Relaxed structures from a DFT study of B at the Σ9 (221)[1-10] symmetric tilt grain boundary in fcc Rh

They can include metastable forms and reference structures, such as a clean host or a free molecule. Learned potentials proposed many of the starting structures, and made any amorphous part.

A periodic cell (BRh152), relaxed in r2SCAN with the first 24 atoms held:
153
Lattice="5.3749 8.0623 0 -5.3749 8.0623 0 0 0 24.6096" pbc="T T T"
Rh 0.672 2.05 0.546
Rh -2.016 10.112 0.546
Rh 0.672 10.112 0.546
Rh 3.359 10.112 0.546
Rh -0.672 4.211 1.101
Rh 2.016 4.21 1.101
Rh -0.672 12.273 1.101
Rh 2.016 12.273 1.101
Rh -2.016 6.545 1.684
Rh 0.672 6.545 1.684
Rh 3.359 6.545 1.684
Rh 0.672 14.607 1.684
Rh -0.672 2.514 22.925
Rh -3.359 10.576 22.925
Rh -0.672 10.576 22.925
Rh 2.016 10.576 22.925
Rh -4.703 8.241 23.508
Rh -2.016 8.241 23.508
Rh 0.672 8.241 23.508
Rh 3.359 8.241 23.508
Rh -3.359 6.081 24.064
Rh -0.672 6.081 24.064
Rh 2.016 6.081 24.064
Rh -0.672 14.143 24.064
Rh -3.36 8.727 2.359
Rh -0.671 8.726 2.359
Rh 2.015 8.727 2.363
Rh 4.701 8.726 2.36
Rh 0.671 2.917 3.006
Rh -2.016 10.979 3.006
Rh 0.671 10.979 3.009
Rh 3.359 10.979 3.009
Rh -3.36 5.161 3.604
Rh -0.672 5.162 3.604
Rh 2.015 5.163 3.604
Rh -0.672 13.224 3.603
Rh -4.706 7.381 4.236
Rh -2.016 7.381 4.236
Rh 0.671 7.384 4.242
Rh 3.357 7.384 4.242
Rh -0.674 1.561 4.894
Rh -3.36 9.614 4.876
Rh -0.672 9.623 4.894
Rh 2.015 9.624 4.898
Rh -2.015 3.82 5.512
Rh 0.673 3.819 5.508
Rh -2.015 11.881 5.508
Rh 0.672 11.883 5.512
Rh -3.36 6.039 6.144
Rh -0.672 6.038 6.145
Rh 2.015 6.039 6.145
Rh -0.673 14.101 6.145
Rh -4.703 8.259 6.768
Rh -2.018 8.259 6.767
Rh 0.671 8.26 6.779
Rh 3.357 8.259 6.779
Rh -0.672 2.456 7.389
Rh -3.359 10.503 7.354
Rh -0.671 10.518 7.389
Rh 2.016 10.52 7.393
Rh 0.671 4.689 8.041
Rh -2.014 12.751 8.041
Rh 0.672 12.76 8.05
Rh -2.016 4.697 8.05
Rh -3.36 6.916 8.685
Rh -0.676 6.919 8.677
Rh 2.016 6.918 8.685
Rh -0.668 14.981 8.677
Rh 0.671 1.102 9.268
Rh -2.015 9.163 9.268
Rh 0.67 9.166 9.284
Rh 3.361 9.166 9.283
Rh -0.692 3.349 9.921
Rh 2.016 3.339 9.912
Rh -0.652 11.411 9.921
Rh 2.015 11.421 9.937
Rh -2.014 5.537 10.626
Rh 0.664 5.544 10.62
Rh 3.366 5.543 10.621
Rh 0.668 13.6 10.626
Rh -3.359 7.869 11.18
Rh -0.669 7.871 11.183
Rh 2.015 7.902 11.184
Rh 4.7 7.871 11.182
Rh 0.665 1.959 11.751
B 2.012 4.143 11.835
Rh -2.012 10.021 11.751
Rh 0.667 10.041 11.761
Rh 3.36 10.041 11.76
Rh -3.362 6.031 12.857
Rh -0.693 6.046 12.87
Rh 2.013 6.09 12.871
Rh -0.656 14.109 12.87
Rh 0.641 3.844 13.434
Rh -2.018 3.868 13.404
Rh -1.989 11.907 13.432
Rh 0.671 11.931 13.403
Rh -0.673 1.532 13.995
Rh -3.364 9.584 14.003
Rh -0.679 9.594 13.994
Rh 2.011 9.592 13.994
Rh -4.703 7.407 14.685
Rh -2.018 7.408 14.685
Rh 0.664 7.407 14.69
Rh 3.363 7.407 14.69
Rh -3.36 5.154 15.325
Rh -0.672 5.162 15.332
Rh -0.674 13.224 15.333
Rh 2.014 5.162 15.352
Rh 0.674 2.907 15.941
Rh -2.021 10.969 15.941
Rh 0.669 10.971 15.921
Rh 3.359 10.971 15.921
Rh -3.36 8.745 16.563
Rh -0.675 8.748 16.563
Rh 2.015 8.75 16.56
Rh 4.704 8.748 16.563
Rh -2.02 6.506 17.224
Rh 0.669 6.506 17.222
Rh 3.361 6.506 17.222
Rh 0.675 14.568 17.224
Rh -0.676 4.243 17.833
Rh 2.013 4.241 17.84
Rh -0.673 12.305 17.833
Rh 2.013 12.305 17.829
Rh 0.67 2.022 18.473
Rh -2.017 10.085 18.474
Rh 0.671 10.086 18.464
Rh 3.358 10.086 18.464
Rh -3.359 7.865 19.101
Rh -0.672 7.867 19.099
Rh 2.015 7.867 19.097
Rh 4.703 7.866 19.099
Rh -2.018 5.604 19.712
Rh 0.669 5.605 19.713
Rh 3.358 5.605 19.713
Rh 0.67 13.666 19.713
Rh -0.675 3.365 20.371
Rh 2.013 3.365 20.374
Rh -0.673 11.427 20.371
Rh 2.014 11.427 20.37
Rh 0.67 1.139 21.004
Rh -2.016 9.201 21.004
Rh 0.671 9.201 21.001
Rh 3.358 9.201 21.001
Rh -3.361 6.953 21.602
Rh -0.674 6.953 21.6
Rh 2.014 6.953 21.599
Rh -0.673 15.016 21.601
Rh -2.017 4.702 22.249
Rh -2.017 12.764 22.25
Rh 0.671 12.764 22.25
Rh 0.67 4.702 22.25

A periodic cell (BRh152), relaxed in r2SCAN with the first 24 atoms held:
153
Lattice="5.3749 8.0623 0 -5.3749 8.0623 0 0 0 24.6096" pbc="T T T"
Rh 0.672 2.05 0.546
Rh -2.016 10.112 0.546
Rh 0.672 10.112 0.546
Rh 3.359 10.112 0.546
Rh -0.672 4.211 1.101
Rh 2.016 4.21 1.101
Rh -0.672 12.273 1.101
Rh 2.016 12.273 1.101
Rh -2.016 6.545 1.684
Rh 0.672 6.545 1.684
Rh 3.359 6.545 1.684
Rh 0.672 14.607 1.684
Rh -0.672 2.514 22.925
Rh -3.359 10.576 22.925
Rh -0.672 10.576 22.925
Rh 2.016 10.576 22.925
Rh -4.703 8.241 23.508
Rh -2.016 8.241 23.508
Rh 0.672 8.241 23.508
Rh 3.359 8.241 23.508
Rh -3.359 6.081 24.064
Rh -0.672 6.081 24.064
Rh 2.016 6.081 24.064
Rh -0.672 14.143 24.064
Rh -3.36 8.731 2.359
Rh -0.672 8.731 2.361
Rh 2.014 8.731 2.361
Rh 4.702 8.731 2.359
Rh 0.671 2.924 3.005
Rh -2.016 10.985 3.006
Rh 0.671 10.984 3.008
Rh 3.359 10.985 3.006
Rh -3.36 5.167 3.604
Rh -0.673 5.169 3.604
Rh 2.016 5.169 3.604
Rh -0.672 13.229 3.604
Rh -4.704 7.389 4.237
Rh -2.018 7.391 4.237
Rh 0.67 7.393 4.239
Rh 3.359 7.391 4.237
Rh -0.672 1.57 4.884
Rh -3.361 9.633 4.883
Rh -0.674 9.635 4.895
Rh 2.015 9.635 4.895
Rh -2.016 3.83 5.512
Rh 0.672 3.832 5.507
Rh -2.014 11.892 5.511
Rh 0.672 11.891 5.513
Rh -3.361 6.046 6.144
Rh -0.675 6.055 6.139
Rh 2.018 6.055 6.139
Rh -0.671 14.109 6.144
Rh -4.704 8.268 6.769
Rh -2.024 8.281 6.763
Rh 0.671 8.279 6.772
Rh 3.365 8.281 6.764
Rh -0.663 2.463 7.379
Rh -3.367 10.525 7.378
Rh -0.673 10.53 7.395
Rh 2.017 10.53 7.395
Rh 0.672 4.715 8.018
Rh -2.019 12.77 8.05
Rh -2.011 4.707 8.052
Rh 0.672 12.765 8.051
Rh -3.361 6.93 8.675
Rh 2.032 6.95 8.655
Rh -0.689 6.95 8.655
Rh -0.671 14.991 8.675
Rh 0.671 1.098 9.269
Rh -2.023 9.185 9.285
Rh 0.672 9.179 9.287
Rh 3.366 9.186 9.285
Rh -0.705 3.362 9.922
Rh 2.05 3.362 9.921
Rh -0.67 11.431 9.942
Rh 2.013 11.431 9.942
Rh 0.67 5.697 10.548
Rh -2.032 5.571 10.606
Rh 3.374 5.569 10.606
Rh 0.672 13.61 10.62
Rh -3.347 7.861 11.174
Rh -0.678 7.897 11.203
Rh 2.022 7.897 11.202
Rh 4.69 7.861 11.173
B 0.677 3.917 11.453
Rh 0.67 1.888 11.82
Rh -2.015 10.035 11.773
Rh 3.355 10.035 11.773
Rh 0.67 10.054 11.76
Rh -3.363 6.007 12.855
Rh -0.682 6.013 12.857
Rh 2.021 6.012 12.856
Rh -0.674 14.069 12.854
Rh -2.027 3.846 13.429
Rh -2.007 11.907 13.428
Rh 0.67 11.913 13.416
Rh 0.669 3.834 13.493
Rh -0.684 1.512 14.026
Rh -3.356 9.574 14.026
Rh -0.673 9.573 13.997
Rh 2.009 9.573 13.997
Rh -4.705 7.385 14.679
Rh -2.014 7.382 14.674
Rh 0.67 7.382 14.678
Rh 3.353 7.382 14.675
Rh -3.362 5.14 15.331
Rh -0.677 5.141 15.341
Rh 2.018 5.14 15.341
Rh -0.672 13.203 15.331
Rh -2.018 10.953 15.933
Rh 0.67 10.954 15.926
Rh 3.358 10.954 15.933
Rh 0.67 2.875 15.979
Rh -3.357 8.722 16.563
Rh -0.672 8.728 16.558
Rh 2.014 8.727 16.558
Rh 4.699 8.722 16.563
Rh -2.018 6.491 17.224
Rh 0.671 6.488 17.22
Rh 3.359 6.49 17.224
Rh 0.671 14.551 17.22
Rh -0.676 4.228 17.841
Rh 2.014 4.227 17.841
Rh -0.674 12.291 17.834
Rh 2.012 12.292 17.834
Rh 0.67 2.003 18.49
Rh -2.017 10.071 18.467
Rh 0.67 10.072 18.463
Rh 3.357 10.071 18.467
Rh -3.359 7.852 19.103
Rh -0.672 7.855 19.098
Rh 2.015 7.854 19.098
Rh 4.702 7.852 19.103
Rh -2.019 5.595 19.715
Rh 0.67 5.595 19.714
Rh 3.358 5.595 19.715
Rh 0.67 13.657 19.714
Rh -0.676 3.356 20.375
Rh 2.014 3.356 20.375
Rh -0.674 11.418 20.37
Rh 2.013 11.419 20.37
Rh 0.67 1.131 21.006
Rh -2.015 9.194 21.004
Rh 0.671 9.195 21.002
Rh 3.356 9.194 21.004
Rh -3.361 6.947 21.604
Rh -0.673 6.948 21.6
Rh 2.014 6.948 21.6
Rh -0.673 15.01 21.604
Rh -2.018 4.698 22.249
Rh -2.017 12.761 22.249
Rh 0.67 12.76 22.25
Rh 0.67 4.699 22.251

A periodic cell (BRh152), relaxed in r2SCAN with the first 24 atoms held:
153
Lattice="5.3749 8.0623 0 -5.3749 8.0623 0 0 0 24.6096" pbc="T T T"
Rh 0.672 2.05 0.546
Rh -2.016 10.112 0.546
Rh 0.672 10.112 0.546
Rh 3.359 10.112 0.546
Rh -0.672 4.211 1.101
Rh 2.016 4.21 1.101
Rh -0.672 12.273 1.101
Rh 2.016 12.273 1.101
Rh -2.016 6.545 1.684
Rh 0.672 6.545 1.684
Rh 3.359 6.545 1.684
Rh 0.672 14.607 1.684
Rh -0.672 2.514 22.925
Rh -3.359 10.576 22.925
Rh -0.672 10.576 22.925
Rh 2.016 10.576 22.925
Rh -4.703 8.241 23.508
Rh -2.016 8.241 23.508
Rh 0.672 8.241 23.508
Rh 3.359 8.241 23.508
Rh -3.359 6.081 24.064
Rh -0.672 6.081 24.064
Rh 2.016 6.081 24.064
Rh -0.672 14.143 24.064
Rh -3.361 8.731 2.36
Rh -0.673 8.733 2.358
Rh 2.015 8.733 2.358
Rh 4.703 8.731 2.359
Rh 0.671 2.924 3.007
Rh -2.017 10.986 3.007
Rh 0.671 10.986 3.006
Rh 3.36 10.986 3.007
Rh -3.359 5.171 3.605
Rh -0.672 5.17 3.603
Rh 2.016 5.17 3.603
Rh -0.673 13.233 3.605
Rh -4.705 7.394 4.24
Rh -2.02 7.396 4.235
Rh 0.671 7.395 4.231
Rh 3.361 7.395 4.235
Rh -0.671 1.571 4.894
Rh -3.362 9.634 4.894
Rh -0.675 9.638 4.889
Rh 2.017 9.638 4.888
Rh -2.016 3.833 5.509
Rh 0.672 3.827 5.512
Rh -2.015 11.896 5.508
Rh 0.672 11.901 5.507
Rh -3.36 6.057 6.145
Rh -0.667 6.053 6.129
Rh 2.01 6.054 6.13
Rh -0.672 14.12 6.145
Rh -4.704 8.276 6.778
Rh -2.019 8.289 6.771
Rh 0.67 8.284 6.753
Rh 3.361 8.288 6.771
Rh -0.671 2.469 7.392
Rh -3.36 10.532 7.392
Rh -0.683 10.54 7.378
Rh 2.026 10.539 7.379
Rh -2.017 4.713 8.044
Rh 0.671 4.701 8.04
Rh -2.015 12.775 8.045
Rh 0.672 12.782 8.044
Rh -0.74 6.924 8.635
Rh 2.082 6.924 8.636
Rh -3.366 6.946 8.698
Rh -0.666 15.008 8.697
Rh 0.671 9.298 9.25
Rh 0.672 1.122 9.291
Rh -2.029 9.192 9.304
Rh 3.372 9.192 9.304
Rh -0.674 3.382 9.916
Rh 2.018 3.382 9.916
Rh -0.678 11.456 9.93
Rh 2.022 11.456 9.931
B 0.67 7.407 10.05
Rh -2.027 5.563 10.633
Rh 3.37 5.562 10.634
Rh 0.671 13.636 10.619
Rh 0.671 5.464 10.724
Rh -3.369 7.9 11.214
Rh 4.713 7.901 11.214
Rh -0.733 7.94 11.434
Rh 2.075 7.939 11.431
Rh 0.67 2.016 11.755
Rh -2.037 10.109 11.755
Rh 0.671 10.134 11.759
Rh 3.378 10.109 11.755
Rh -3.369 6.003 12.864
Rh -0.697 5.96 12.909
Rh 2.036 5.96 12.908
Rh -0.666 14.066 12.864
Rh -2.026 3.837 13.448
Rh 0.671 3.832 13.446
Rh -2.007 11.9 13.448
Rh 0.671 11.914 13.452
Rh -0.673 1.498 13.989
Rh -0.677 9.546 13.969
Rh 2.013 9.545 13.969
Rh -3.367 9.56 13.989
Rh -4.704 7.383 14.685
Rh -2.019 7.377 14.69
Rh 0.671 7.37 14.691
Rh 3.361 7.377 14.69
Rh -3.363 5.135 15.342
Rh -0.669 13.197 15.342
Rh -0.674 5.121 15.354
Rh 2.017 5.122 15.354
Rh 0.671 2.874 15.937
Rh -2.013 10.935 15.931
Rh 0.671 10.937 15.928
Rh 3.354 10.936 15.931
Rh -3.358 8.721 16.562
Rh -0.67 8.72 16.56
Rh 2.013 8.72 16.56
Rh 4.701 8.72 16.562
Rh -2.015 6.485 17.228
Rh 0.672 6.482 17.228
Rh 3.358 6.484 17.228
Rh 0.671 14.55 17.227
Rh -0.675 4.218 17.841
Rh 2.014 4.218 17.84
Rh -0.674 12.285 17.834
Rh 2.013 12.284 17.834
Rh 0.671 2.005 18.471
Rh -2.016 10.067 18.468
Rh 0.671 10.068 18.465
Rh 3.357 10.067 18.468
Rh -3.359 7.852 19.102
Rh -0.671 7.851 19.102
Rh 2.015 7.851 19.102
Rh 4.703 7.852 19.102
Rh -2.018 5.589 19.714
Rh 0.67 5.588 19.715
Rh 3.358 5.589 19.714
Rh 0.67 13.653 19.714
Rh -0.675 3.351 20.376
Rh 2.014 3.351 20.376
Rh -0.674 11.415 20.372
Rh 2.013 11.415 20.372
Rh 0.671 1.129 21.006
Rh -2.016 9.192 21.005
Rh 0.671 9.192 21.004
Rh 3.358 9.191 21.005
Rh -3.361 6.945 21.601
Rh -0.673 6.945 21.6
Rh 2.014 6.945 21.6
Rh -0.673 15.008 21.601
Rh -2.017 4.697 22.251
Rh 0.67 4.696 22.252
Rh -2.017 12.759 22.251
Rh 0.671 12.759 22.25

A periodic cell (BRh151), relaxed in r2SCAN with the first 24 atoms held:
152
Lattice="5.3749 8.0623 0 -5.3749 8.0623 0 0 0 24.6096" pbc="T T T"
Rh 0.672 2.05 0.546
Rh -2.016 10.112 0.546
Rh 0.672 10.112 0.546
Rh 3.359 10.112 0.546
Rh -0.672 4.211 1.101
Rh 2.016 4.21 1.101
Rh -0.672 12.273 1.101
Rh 2.016 12.273 1.101
Rh -2.016 6.545 1.684
Rh 0.672 6.545 1.684
Rh 3.359 6.545 1.684
Rh 0.672 14.607 1.684
Rh -0.672 2.514 22.925
Rh -3.359 10.576 22.925
Rh -0.672 10.576 22.925
Rh 2.016 10.576 22.925
Rh -4.703 8.241 23.508
Rh -2.016 8.241 23.508
Rh 0.672 8.241 23.508
Rh 3.359 8.241 23.508
Rh -3.359 6.081 24.064
Rh -0.672 6.081 24.064
Rh 2.016 6.081 24.064
Rh -0.672 14.143 24.064
Rh -3.36 8.736 2.375
Rh -0.673 8.736 2.374
Rh 2.015 8.735 2.37
Rh 4.702 8.735 2.37
Rh 0.671 2.927 3.017
Rh -2.016 10.991 3.018
Rh 0.672 10.989 3.017
Rh 3.359 10.991 3.02
Rh -3.359 5.179 3.622
Rh -0.673 5.179 3.622
Rh 2.016 5.175 3.616
Rh -0.673 13.238 3.616
Rh -4.705 7.401 4.255
Rh -2.017 7.409 4.273
Rh 0.671 7.401 4.256
Rh 3.357 7.402 4.252
Rh -0.673 1.582 4.913
Rh -3.36 9.646 4.913
Rh -0.673 9.646 4.913
Rh 2.014 9.644 4.913
Rh -2.015 3.842 5.535
Rh 0.672 3.842 5.528
Rh -2.015 11.9 5.531
Rh 0.673 11.905 5.529
Rh -3.365 6.066 6.173
Rh -0.667 6.065 6.172
Rh 2.015 6.067 6.161
Rh -0.672 14.13 6.161
Rh -4.702 8.292 6.801
Rh -2.016 8.295 6.82
Rh 0.668 8.293 6.801
Rh 3.358 8.288 6.798
Rh -0.673 2.484 7.419
Rh 2.017 10.546 7.42
Rh -3.357 10.551 7.425
Rh -0.674 10.551 7.426
Rh 0.676 4.727 8.079
Rh -2.015 4.75 8.07
Rh -2.015 12.793 8.057
Rh 0.669 12.791 8.079
Rh -3.358 6.973 8.736
Rh -0.674 6.973 8.736
Rh 2.01 6.959 8.71
Rh -0.667 15.021 8.71
Rh 0.681 1.148 9.316
Rh 0.662 9.21 9.316
Rh 3.359 9.187 9.324
Rh -2.017 9.228 9.354
Rh -0.683 3.413 9.939
Rh 2.026 11.475 9.941
Rh 2.026 3.389 9.983
Rh -0.681 11.454 9.981
Rh -2.017 5.619 10.624
Rh 0.675 5.592 10.617
Rh 3.357 5.579 10.604
Rh 0.665 13.654 10.618
Rh 2.009 7.903 11.248
Rh 4.709 7.902 11.248
Rh -3.348 8.012 11.318
Rh -0.684 8.007 11.315
Rh 0.627 2.058 11.743
Rh 0.711 10.12 11.743
Rh 3.357 10.082 11.759
B -2.015 9.434 12.158
Rh -2.013 11.5 12.438
Rh 2.059 5.939 12.842
Rh -3.373 5.978 12.838
Rh -0.664 5.977 12.839
Rh -0.721 14.003 12.843
Rh -2.018 3.845 13.424
Rh 0.694 3.838 13.437
Rh 0.643 11.902 13.436
Rh -3.349 9.519 13.872
Rh -0.691 9.518 13.873
Rh -0.667 1.48 13.971
Rh 2.003 9.544 13.972
Rh -4.713 7.36 14.65
Rh 0.678 7.36 14.649
Rh -2.017 7.35 14.672
Rh 3.356 7.361 14.655
Rh -3.369 5.12 15.311
Rh -0.665 5.12 15.312
Rh 2.039 5.112 15.303
Rh -0.697 13.176 15.306
Rh -2.017 10.939 15.821
Rh 0.68 2.876 15.905
Rh 0.659 10.939 15.905
Rh 3.358 10.933 15.908
Rh -3.359 8.717 16.517
Rh -0.674 8.716 16.518
Rh 2.011 8.716 16.537
Rh 4.705 8.716 16.536
Rh -2.017 6.48 17.196
Rh 0.676 6.474 17.195
Rh 3.358 6.477 17.2
Rh 0.665 14.537 17.195
Rh -0.672 4.217 17.815
Rh 2.021 4.21 17.801
Rh -0.682 12.273 17.801
Rh 2.01 12.28 17.814
Rh 0.674 1.999 18.444
Rh -2.017 10.058 18.427
Rh 0.666 10.062 18.444
Rh 3.357 10.062 18.45
Rh -3.367 7.84 19.067
Rh -0.666 7.84 19.068
Rh 2.016 7.848 19.087
Rh 4.701 7.848 19.087
Rh -2.018 5.581 19.69
Rh 0.673 5.584 19.696
Rh 3.357 5.584 19.693
Rh 0.665 13.647 19.696
Rh -0.673 3.347 20.359
Rh 2.014 3.347 20.356
Rh -0.675 11.409 20.356
Rh 2.011 11.41 20.359
Rh 0.672 1.126 20.993
Rh -2.017 9.189 20.975
Rh 0.669 9.188 20.993
Rh 3.358 9.189 20.994
Rh -3.36 6.943 21.584
Rh -0.674 6.943 21.584
Rh 2.013 6.942 21.592
Rh -0.673 15.006 21.593
Rh -2.017 4.696 22.238
Rh 0.671 4.696 22.239
Rh -2.017 12.757 22.238
Rh 0.67 12.758 22.239

A periodic cell (BRh152), relaxed in r2SCAN with the first 24 atoms held:
153
Lattice="5.3749 8.0623 0 -5.3749 8.0623 0 0 0 24.6096" pbc="T T T"
Rh 0.672 2.05 0.546
Rh -2.016 10.112 0.546
Rh 0.672 10.112 0.546
Rh 3.359 10.112 0.546
Rh -0.672 4.211 1.101
Rh 2.016 4.21 1.101
Rh -0.672 12.273 1.101
Rh 2.016 12.273 1.101
Rh -2.016 6.545 1.684
Rh 0.672 6.545 1.684
Rh 3.359 6.545 1.684
Rh 0.672 14.607 1.684
Rh -0.672 2.514 22.925
Rh -3.359 10.576 22.925
Rh -0.672 10.576 22.925
Rh 2.016 10.576 22.925
Rh -4.703 8.241 23.508
Rh -2.016 8.241 23.508
Rh 0.672 8.241 23.508
Rh 3.359 8.241 23.508
Rh -3.359 6.081 24.064
Rh -0.672 6.081 24.064
Rh 2.016 6.081 24.064
Rh -0.672 14.143 24.064
Rh -3.359 8.729 2.357
Rh -0.672 8.73 2.364
Rh 2.014 8.73 2.364
Rh 4.701 8.728 2.357
Rh 0.671 2.919 3.001
Rh -2.014 10.982 3.006
Rh 0.671 10.98 3.01
Rh 3.356 10.982 3.006
Rh -3.362 5.164 3.605
Rh -0.674 5.168 3.601
Rh 2.017 5.168 3.601
Rh -0.671 13.226 3.606
Rh -4.705 7.38 4.237
Rh -2.015 7.388 4.239
Rh 0.67 7.394 4.24
Rh 3.356 7.388 4.239
Rh -0.668 1.558 4.877
Rh -3.365 9.62 4.876
Rh -0.672 9.631 4.9
Rh 2.013 9.631 4.901
Rh -2.019 3.837 5.509
Rh 0.672 3.831 5.488
Rh -2.011 11.898 5.509
Rh 0.672 11.888 5.515
Rh -3.361 6.043 6.147
Rh -0.681 6.051 6.136
Rh 2.022 6.051 6.136
Rh -0.671 14.105 6.148
Rh -4.706 8.247 6.767
Rh -2.016 8.262 6.782
Rh 0.67 8.271 6.782
Rh 3.356 8.262 6.782
Rh -0.748 2.438 7.33
Rh -3.285 10.5 7.33
Rh -0.662 10.53 7.408
Rh 2.005 10.53 7.409
Rh 0.672 4.824 8.027
Rh -2.032 4.716 8.065
Rh -1.998 12.779 8.064
Rh 0.673 12.765 8.065
B 0.671 2.926 8.722
Rh -3.354 6.93 8.687
Rh -0.682 6.95 8.702
Rh 2.025 6.95 8.702
Rh -0.678 14.991 8.687
Rh -1.997 9.179 9.312
Rh 0.671 9.189 9.302
Rh 3.34 9.179 9.312
Rh 0.672 1.007 9.354
Rh -0.667 11.437 9.953
Rh 2.011 11.437 9.955
Rh -0.739 3.418 10.103
Rh 2.083 3.417 10.101
Rh -2.025 5.595 10.622
Rh 0.671 5.607 10.641
Rh 3.368 5.594 10.622
Rh 0.671 13.628 10.629
Rh -3.349 7.88 11.237
Rh -0.665 7.891 11.224
Rh 2.008 7.891 11.224
Rh 4.693 7.88 11.236
Rh 0.67 1.955 11.819
Rh -2.007 10.027 11.796
Rh 3.346 10.027 11.796
Rh 0.67 10.051 11.776
Rh -3.364 6.002 12.867
Rh -0.678 6.009 12.867
Rh 2.017 6.01 12.867
Rh -0.673 14.065 12.868
Rh -2.017 3.848 13.43
Rh 0.671 3.857 13.429
Rh -2.017 11.911 13.429
Rh 0.671 11.909 13.427
Rh -0.68 1.513 14.019
Rh -3.359 9.577 14.02
Rh -0.672 9.573 14.008
Rh 2.007 9.573 14.008
Rh -4.705 7.389 14.684
Rh -2.018 7.388 14.684
Rh 0.67 7.388 14.685
Rh 3.359 7.389 14.685
Rh -3.361 5.14 15.335
Rh -0.673 5.141 15.335
Rh 2.016 5.142 15.335
Rh -0.672 13.202 15.335
Rh 0.67 2.895 15.934
Rh -2.016 10.956 15.933
Rh 0.67 10.957 15.933
Rh 3.356 10.956 15.933
Rh -3.36 8.73 16.564
Rh -0.673 8.73 16.563
Rh 2.015 8.73 16.563
Rh 4.702 8.73 16.564
Rh -2.016 6.492 17.222
Rh 0.671 6.492 17.222
Rh 3.358 6.492 17.222
Rh 0.671 14.554 17.223
Rh -0.675 4.232 17.836
Rh 2.013 4.232 17.835
Rh -0.675 12.294 17.836
Rh 2.013 12.294 17.837
Rh 0.67 2.013 18.467
Rh -2.017 10.075 18.467
Rh 0.67 10.075 18.467
Rh 3.357 10.075 18.468
Rh -3.359 7.858 19.101
Rh -0.672 7.857 19.101
Rh 2.016 7.858 19.1
Rh 4.703 7.857 19.101
Rh -2.018 5.597 19.714
Rh 0.67 5.597 19.713
Rh 3.357 5.597 19.714
Rh 0.67 13.66 19.714
Rh -0.674 3.358 20.372
Rh 2.013 3.358 20.372
Rh -0.674 11.42 20.371
Rh 2.013 11.42 20.371
Rh 0.67 1.134 21.003
Rh -2.017 9.196 21.003
Rh 0.67 9.196 21.003
Rh 3.358 9.196 21.003
Rh -3.361 6.949 21.602
Rh -0.673 6.949 21.601
Rh 2.014 6.949 21.601
Rh -0.673 15.011 21.602
Rh -2.017 4.699 22.25
Rh 0.67 4.699 22.25
Rh -2.017 12.761 22.25
Rh 0.67 12.761 22.249
